Relaxed structures: Fm-3m Al(110) on Fm-3m NiSi2(110)

11 cells of Al(110) on 6 of NiSi2(110), with [3-3-2] along [1-1-1]; the film is strained by −0.2% and −0.2% in the plane and +0.4% along its normal. The learned potential PET-MAD placed the film on the substrate, for up to three pairs of terminations. DFT then relaxed up to 6 Å on each side of the interface, with the rest of the substrate held and the rest of the film rigid, and the same atoms of each slab alone.

The interface (Al99Ni42Si84), relaxed in r2SCAN+rVV10:
225
Lattice="7.6007 5.3745 0 -7.6007 10.7491 0 0 0 38.4" pbc="T T F"
Si 1.904 1.429 6.814
Si -1.895 3.952 6.812
Si 1.905 3.952 6.812
Si -1.896 6.804 6.814
Si 1.904 6.804 6.814
Si 5.705 6.804 6.814
Si -5.696 9.327 6.812
Si -1.895 9.327 6.812
Si 1.905 9.327 6.812
Si -1.896 12.178 6.814
Si 1.904 12.178 6.814
Si -1.895 14.701 6.812
Ni 0.003 0.004 6.923
Ni -3.797 5.379 6.923
Ni 0.003 5.379 6.923
Ni 3.804 5.379 6.923
Ni -3.797 10.753 6.923
Ni 0.003 10.753 6.923
Si 0.002 1.353 8.711
Si 0.001 4.027 8.709
Si 3.802 4.027 8.709
Si -3.798 6.728 8.711
Si 0.002 6.728 8.711
Si 3.803 6.728 8.711
Si -3.799 9.401 8.709
Si 0.001 9.401 8.709
Si 3.802 9.401 8.709
Si -3.798 12.102 8.711
Si 0.002 12.102 8.711
Si 0.001 14.776 8.709
Ni -1.899 2.69 8.862
Ni 1.902 2.69 8.862
Ni -5.699 8.064 8.862
Ni -1.899 8.064 8.862
Ni 1.902 8.064 8.862
Ni -1.899 13.439 8.862
Ni 0 0.001 10.654
Si -1.9 4.046 10.662
Si 1.9 4.046 10.662
Si 5.7 4.046 10.662
Ni -3.801 5.376 10.654
Ni 0 5.376 10.654
Ni 3.8 5.376 10.654
Si -1.899 6.704 10.66
Si 1.901 6.704 10.66
Si 5.701 6.704 10.66
Si -5.701 9.421 10.662
Si -1.9 9.421 10.662
Si 1.9 9.421 10.662
Ni -3.801 10.75 10.654
Ni 0 10.75 10.654
Si -5.7 12.079 10.66
Si -1.9 12.079 10.66
Si 1.901 12.079 10.66
Si 0 1.344 12.539
Ni -1.9 2.687 12.539
Ni 1.9 2.687 12.539
Si 0 4.031 12.539
Si 3.8 4.031 12.539
Si -3.8 6.718 12.539
Si 0 6.718 12.539
Si 3.8 6.718 12.539
Ni -5.701 8.062 12.539
Ni -1.9 8.062 12.539
Ni 1.9 8.062 12.539
Si -3.8 9.405 12.539
Si 0 9.405 12.539
Si 3.8 9.405 12.539
Si -3.8 12.093 12.539
Si 0 12.093 12.539
Ni -1.9 13.436 12.539
Si 0 14.78 12.539
Si -1.913 4.043 14.435
Si 1.89 4.034 14.431
Ni -0.007 5.389 14.422
Ni 3.799 5.373 14.424
Si 1.903 6.725 14.434
Si 5.708 6.715 14.429
Si 1.902 9.406 14.44
Ni -3.788 10.733 14.439
Ni 0.005 10.746 14.414
Ni 3.787 10.764 14.443
Si -5.689 12.081 14.436
Si -1.896 12.083 14.431
Si -1.903 14.774 14.428
Ni 0.006 16.111 14.423
Si -1.916 6.734 14.46
Si -5.685 9.39 14.458
Si -1.901 9.383 14.465
Si 1.904 12.117 14.467
Si -0.011 1.364 16.33
Ni 1.913 2.682 16.262
Si 0.005 4.005 16.324
Si 3.82 4.022 16.335
Si 3.788 6.71 16.342
Ni 1.887 8.068 16.3
Ni 5.68 8.066 16.26
Si -0.024 9.392 16.329
Si 0.032 12.107 16.323
Ni -1.879 13.42 16.276
Si -3.798 6.677 16.435
Si -0.02 6.683 16.37
Ni -1.927 8.046 16.365
Ni -5.669 8.083 16.367
Si 3.802 9.424 16.387
Si -3.799 9.453 16.432
Si -3.803 12.08 16.375
Si 0.022 14.817 16.369
Si 1.887 6.683 18.129
Ni 0.001 10.755 18.1
Si -1.857 14.757 18.134
Ni -0.021 0.111 18.183
Ni 0.018 5.259 18.171
Ni 3.819 5.352 18.169
Si 5.618 6.786 18.239
Si 1.983 3.956 18.255
Si -1.807 6.694 18.301
Si -5.78 9.444 18.291
Si 1.842 9.373 18.293
Si -1.937 9.479 18.281
Ni 3.842 10.665 18.304
Ni -3.838 10.852 18.291
Si 1.935 12.034 18.302
Si -1.841 12.139 18.299
Si 1.862 1.48 18.378
Si -1.868 3.897 18.377
Al -3.488 12.662 20.232
Al -0.547 1.476 20.317
Al 0.501 4.016 20.327
Al 3.441 8.944 20.267
Al -0.03 10.818 20.442
Al 1.427 13.283 20.441
Al 5.392 4.528 20.46
Al -2.926 5.996 20.509
Al 2.115 6.402 20.506
Al -1.477 8.319 20.451
Al -4.738 10.242 20.504
Al 3.031 4.162 21.725
Al 4.501 6.722 21.742
Al -1.063 13.038 21.747
Al 1.729 1.76 21.759
Al -1.778 3.733 21.777
Al -0.393 6.165 21.794
Al 0.992 8.599 21.78
Al 0.328 15.452 21.775
Al -3.829 8.12 21.912
Al -2.406 10.574 21.854
Al 2.345 11.044 21.864
Al -0.703 1.517 23.201
Al 0.649 3.972 23.207
Al 5.471 4.458 23.222
Al 2.065 6.414 23.246
Al 3.416 8.862 23.216
Al -3.478 12.761 23.199
Al -2.792 5.904 23.276
Al -1.401 8.353 23.271
Al -4.87 10.341 23.271
Al -0.035 10.817 23.253
Al 1.337 13.271 23.266
Al 1.7 1.771 24.641
Al -1.758 3.724 24.646
Al 3.081 4.211 24.629
Al -0.369 6.156 24.647
Al 4.463 6.658 24.631
Al 1.007 8.605 24.637
Al -1.073 13.021 24.628
Al 0.306 15.464 24.643
Al -3.832 8.123 24.669
Al -2.454 10.579 24.656
Al 2.388 11.045 24.659
Al -0.722 1.527 26.058
Al 0.66 3.97 26.058
Al 5.497 4.459 26.058
Al -2.795 5.925 26.058
Al 2.042 6.413 26.058
Al -1.413 8.368 26.058
Al 3.424 8.856 26.058
Al -4.868 10.322 26.058
Al -0.031 10.811 26.058
Al -3.486 12.765 26.058
Al 1.351 13.254 26.058
Al 1.696 1.771 27.498
Al -1.758 3.725 27.498
Al 3.078 4.214 27.498
Al -0.377 6.168 27.498
Al 4.46 6.657 27.498
Al -3.831 8.123 27.498
Al 1.005 8.611 27.498
Al -2.449 10.566 27.498
Al 2.387 11.054 27.498
Al -1.067 13.009 27.498
Al 0.314 15.452 27.498
Al -0.721 1.526 28.872
Al 0.661 3.969 28.872
Al 5.498 4.457 28.872
Al -2.794 5.923 28.872
Al 2.043 6.412 28.872
Al -1.412 8.366 28.872
Al 3.425 8.855 28.872
Al -4.867 10.321 28.872
Al -0.03 10.809 28.872
Al -3.485 12.764 28.872
Al 1.352 13.252 28.872
Al 1.694 1.763 30.346
Al -1.761 3.718 30.346
Al 3.076 4.206 30.346
Al -0.379 6.161 30.346
Al 4.458 6.649 30.346
Al -3.834 8.115 30.346
Al 1.003 8.604 30.346
Al -2.452 10.558 30.346
Al 2.385 11.047 30.346
Al -1.07 13.001 30.346
Al 0.312 15.444 30.346
Al -0.726 1.519 31.671
Al 0.656 3.962 31.671
Al 5.493 4.45 31.671
Al -2.799 5.916 31.671
Al 2.038 6.405 31.671
Al -1.417 8.359 31.671
Al 3.42 8.848 31.671
Al -4.871 10.313 31.671
Al -0.035 10.802 31.671
Al -3.49 12.757 31.671
Al 1.347 13.245 31.671

The strained slab of Fm-3m Al(110) alone (Al99), relaxed in r2SCAN+rVV10:
99
Lattice="7.6007 5.3745 0 -7.6007 10.7491 0 0 0 25.6" pbc="T T F"
Al -0.717 1.521 7.14
Al 0.665 3.964 7.14
Al 5.502 4.452 7.14
Al -2.79 5.918 7.14
Al 2.047 6.407 7.14
Al -1.408 8.361 7.14
Al 3.429 8.85 7.14
Al -4.863 10.315 7.14
Al -0.026 10.804 7.14
Al -3.481 12.758 7.14
Al 1.356 13.247 7.14
Al 1.702 1.766 8.498
Al -1.753 3.72 8.498
Al 3.084 4.209 8.498
Al -0.371 6.163 8.498
Al 4.466 6.652 8.498
Al -3.826 8.117 8.498
Al 1.011 8.606 8.498
Al -2.444 10.56 8.498
Al 2.393 11.049 8.498
Al -1.062 13.003 8.498
Al 0.32 15.446 8.498
Al -0.717 1.521 9.94
Al 0.665 3.964 9.94
Al 5.502 4.453 9.94
Al -2.79 5.918 9.94
Al 2.047 6.407 9.94
Al -1.408 8.361 9.94
Al 3.429 8.85 9.94
Al -4.863 10.316 9.94
Al -0.026 10.804 9.94
Al -3.481 12.759 9.94
Al 1.356 13.247 9.94
Al 1.702 1.767 11.358
Al -1.753 3.721 11.358
Al 3.084 4.21 11.358
Al -0.371 6.164 11.358
Al 4.466 6.653 11.358
Al -3.826 8.118 11.358
Al 1.011 8.607 11.358
Al -2.444 10.561 11.358
Al 2.393 11.05 11.358
Al -1.062 13.004 11.358
Al 0.32 15.447 11.358
Al -0.717 1.523 12.791
Al 0.665 3.966 12.791
Al 5.502 4.454 12.791
Al -2.789 5.92 12.791
Al 2.047 6.409 12.791
Al -1.408 8.363 12.791
Al 3.429 8.852 12.791
Al -4.862 10.318 12.791
Al -0.026 10.806 12.791
Al -3.48 12.76 12.791
Al 1.356 13.249 12.791
Al 1.702 1.767 14.232
Al -1.753 3.721 14.232
Al 3.084 4.21 14.232
Al -0.371 6.164 14.232
Al 4.466 6.653 14.232
Al -3.826 8.118 14.232
Al 1.011 8.607 14.232
Al -2.444 10.561 14.232
Al 2.393 11.05 14.232
Al -1.062 13.004 14.232
Al 0.32 15.447 14.232
Al -0.715 1.521 15.606
Al 0.667 3.964 15.606
Al 5.503 4.453 15.606
Al -2.788 5.919 15.606
Al 2.049 6.407 15.606
Al -1.406 8.362 15.606
Al 3.43 8.85 15.606
Al -4.861 10.316 15.606
Al -0.024 10.805 15.606
Al -3.479 12.759 15.606
Al 1.357 13.248 15.606
Al 1.7 1.759 17.08
Al -1.755 3.713 17.08
Al 3.082 4.202 17.08
Al -0.373 6.156 17.08
Al 4.463 6.645 17.08
Al -3.828 8.111 17.08
Al 1.008 8.599 17.08
Al -2.446 10.554 17.08
Al 2.39 11.042 17.08
Al -1.064 12.997 17.08
Al 0.318 15.44 17.08
Al -0.72 1.514 18.405
Al 0.662 3.957 18.405
Al 5.499 4.446 18.405
Al -2.793 5.912 18.405
Al 2.044 6.4 18.405
Al -1.411 8.355 18.405
Al 3.426 8.843 18.405
Al -4.866 10.309 18.405
Al -0.029 10.798 18.405
Al -3.484 12.752 18.405
Al 1.353 13.241 18.405
